Relaxed crystal structures

Cu3MgCo4O12 (Im-3), relaxed in r2SCAN:
{"group": "Im-3", "cell": {"a": 7.02}, "sites": [["Mg", "2a", 0, 0, 0], ["Cu", "6b", 0, 0.5, 0.5], ["Co", "8c", 0.25, 0.25, 0.25], ["O", "24g", 0, 0.1736, 0.3038]]}

Y4Cu3AuO12 (Pm), relaxed in r2SCAN:
{"group": "Pm", "cell": {"a": 3.759, "b": 5.339, "c": 12.349, "beta": 90.86}, "sites": [["Au", "1a", 0.053, 0, 0.159], ["Cu", "1a", 0.8867, 0, 0.6589], ["Cu", "1b", 0.8938, 0.5, 0.8096], ["Cu", "1b", 0.0392, 0.5, 0.3185], ["Y", "1b", 0.7299, 0.5, 0.0604], ["Y", "1b", 0.2225, 0.5, 0.5684], ["Y", "1a", 0.2376, 0, 0.8978], ["Y", "1a", 0.7007, 0, 0.4079], ["O", "2c", 0.7928, 0.2626, 0.2405], ["O", "2c", 0.1287, 0.2499, 0.7344], ["O", "2c", 0.2462, 0.2489, 0.0591], ["O", "2c", 0.7268, 0.2615, 0.8998], ["O", "2c", 0.7113, 0.2378, 0.5687], ["O", "2c", 0.2123, 0.2605, 0.4086]]}

Cu3AuSc4O12 (Pm), relaxed in r2SCAN:
{"group": "Pm", "cell": {"a": 3.424, "b": 5.16, "c": 12.526, "beta": 90.11}, "sites": [["Au", "1a", 0.053, 0, 0.157], ["Cu", "1a", 0.9184, 0, 0.6558], ["Cu", "1b", 0.9051, 0.5, 0.8017], ["Cu", "1b", 0.0744, 0.5, 0.3199], ["Sc", "1b", 0.7275, 0.5, 0.0313], ["Sc", "1b", 0.2532, 0.5, 0.5536], ["Sc", "1a", 0.2312, 0, 0.8965], ["Sc", "1a", 0.747, 0, 0.4119], ["O", "2c", 0.797, 0.2514, 0.2515], ["O", "2c", 0.1738, 0.2467, 0.7331], ["O", "2c", 0.2359, 0.2523, 0.0485], ["O", "2c", 0.725, 0.2557, 0.8943], ["O", "2c", 0.7459, 0.244, 0.5641], ["O", "2c", 0.2548, 0.2567, 0.4125]]}

Lu4Cu3AuO12 (Pm), relaxed in r2SCAN:
{"group": "Pm", "cell": {"a": 3.675, "b": 5.288, "c": 12.245, "beta": 90.85}, "sites": [["Au", "1a", 0.053, 0, 0.159], ["Cu", "1a", 0.8951, 0, 0.6592], ["Cu", "1b", 0.9017, 0.5, 0.8096], ["Cu", "1b", 0.0402, 0.5, 0.3193], ["Lu", "1b", 0.7338, 0.5, 0.0574], ["Lu", "1b", 0.2275, 0.5, 0.5672], ["Lu", "1a", 0.2419, 0, 0.8987], ["Lu", "1a", 0.7052, 0, 0.4102], ["O", "2c", 0.7862, 0.2618, 0.2416], ["O", "2c", 0.1448, 0.2497, 0.7347], ["O", "2c", 0.2502, 0.2505, 0.0575], ["O", "2c", 0.7302, 0.2593, 0.9006], ["O", "2c", 0.7155, 0.2402, 0.5682], ["O", "2c", 0.2175, 0.2584, 0.4104]]}

Lu4AgCu3O12 (Pm), relaxed in r2SCAN:
{"group": "Pm", "cell": {"a": 3.666, "b": 5.285, "c": 12.222, "beta": 90.88}, "sites": [["Ag", "1a", 0.053, 0, 0.159], ["Cu", "1a", 0.8803, 0, 0.6564], ["Cu", "1b", 0.8881, 0.5, 0.8072], ["Cu", "1b", 0.0209, 0.5, 0.3158], ["Lu", "1b", 0.7226, 0.5, 0.0567], ["Lu", "1b", 0.2123, 0.5, 0.5648], ["Lu", "1a", 0.2284, 0, 0.898], ["Lu", "1a", 0.6906, 0, 0.4068], ["O", "2c", 0.7704, 0.2615, 0.2381], ["O", "2c", 0.1307, 0.2499, 0.7319], ["O", "2c", 0.2374, 0.25, 0.0552], ["O", "2c", 0.717, 0.2594, 0.8984], ["O", "2c", 0.7005, 0.2401, 0.5649], ["O", "2c", 0.2019, 0.2587, 0.4065]]}

Lu4Cu3ZnO12 (Pm), relaxed in r2SCAN:
{"group": "Pm", "cell": {"a": 3.65, "b": 5.253, "c": 12.152, "beta": 90.57}, "sites": [["Zn", "1a", 0.053, 0, 0.157], ["Cu", "1a", 0.8569, 0, 0.6508], ["Cu", "1b", 0.8626, 0.5, 0.8028], ["Cu", "1b", -0.0021, 0.5, 0.3072], ["Lu", "1b", 0.6918, 0.5, 0.0558], ["Lu", "1b", 0.1905, 0.5, 0.5591], ["Lu", "1a", 0.2013, 0, 0.8962], ["Lu", "1a", 0.6733, 0, 0.399], ["O", "2c", 0.7583, 0.2535, 0.2292], ["O", "2c", 0.1076, 0.2501, 0.7266], ["O", "2c", 0.2042, 0.2453, 0.0539], ["O", "2c", 0.6907, 0.2595, 0.8949], ["O", "2c", 0.679, 0.2403, 0.5582], ["O", "2c", 0.1828, 0.2592, 0.3983]]}

Lu4AgCu3O12 (Pm), relaxed in PBEsol:
{"group": "Pm", "cell": {"a": 3.657, "b": 5.272, "c": 12.163, "beta": 90.88}, "sites": [["Ag", "1a", 0.053, 0, 0.159], ["Cu", "1a", 0.8821, 0, 0.6567], ["Cu", "1b", 0.8899, 0.5, 0.8075], ["Cu", "1b", 0.0227, 0.5, 0.3161], ["Lu", "1b", 0.7249, 0.5, 0.0567], ["Lu", "1b", 0.213, 0.5, 0.565], ["Lu", "1a", 0.229, 0, 0.8984], ["Lu", "1a", 0.6933, 0, 0.4072], ["O", "2c", 0.7701, 0.2611, 0.2382], ["O", "2c", 0.1347, 0.2499, 0.7322], ["O", "2c", 0.2398, 0.2501, 0.0553], ["O", "2c", 0.7173, 0.2586, 0.8992], ["O", "2c", 0.7008, 0.241, 0.5648], ["O", "2c", 0.205, 0.2579, 0.4072]]}
